Relaxed structures: P-3m1 MgI2(0001) on I41/amd YVO4(100)

6 cells of MgI2(0001) on 2 of YVO4(100), with [1-100] along [010]; the film is strained by +0.8% and −1.3% in the plane and +0.4% along its normal. The learned potential PET-MAD placed the film on the substrate, for up to three pairs of terminations. DFT then relaxed up to 6 Å on each side of the interface, with the rest of the substrate held and the rest of the film rigid, and the same atoms of each slab alone.

The strained slab of P-3m1 MgI2(0001) alone (36 I and 18 Mg atoms), relaxed in r2SCAN+rVV10:
54
Lattice="0 7.1039 0 -12.5675 0 0 0 0 30.24" pbc="T T F"
I -9.162 1.781 6.604
I -4.975 1.779 6.604
I -0.785 1.781 6.604
I -11.259 5.334 6.606
I -7.07 5.333 6.606
I -2.881 5.332 6.604
Mg -11.258 2.965 8.265
Mg -7.068 2.965 8.266
Mg -2.88 2.965 8.265
Mg -9.164 6.518 8.267
Mg -4.974 6.517 8.267
Mg -0.787 6.517 8.265
I -11.26 0.591 9.929
I -7.069 0.592 9.932
I -2.881 0.592 9.932
I -9.163 4.144 9.93
I -4.975 4.143 9.931
I -0.785 4.144 9.93
I -9.161 1.759 13.449
I -4.972 1.759 13.449
I -0.783 1.759 13.449
I -11.255 5.311 13.449
I -7.066 5.311 13.449
I -2.877 5.311 13.449
Mg -11.255 2.943 15.12
Mg -7.066 2.943 15.12
Mg -2.877 2.943 15.12
Mg -9.161 6.495 15.12
Mg -4.972 6.495 15.12
Mg -0.783 6.495 15.12
I -11.255 0.575 16.792
I -7.066 0.575 16.792
I -2.877 0.575 16.792
I -9.161 4.127 16.792
I -4.972 4.127 16.792
I -0.783 4.127 16.792
I -9.165 1.741 20.315
I -4.975 1.741 20.315
I -0.786 1.741 20.315
I -11.259 5.293 20.315
I -7.07 5.293 20.315
I -2.881 5.293 20.315
Mg -11.26 2.922 21.978
Mg -7.071 2.922 21.978
Mg -2.882 2.922 21.978
Mg -9.165 6.473 21.978
Mg -4.976 6.473 21.978
Mg -0.787 6.473 21.978
I -11.258 0.553 23.636
I -7.069 0.553 23.636
I -2.88 0.553 23.636
I -9.163 4.105 23.636
I -4.974 4.105 23.636
I -0.785 4.105 23.636
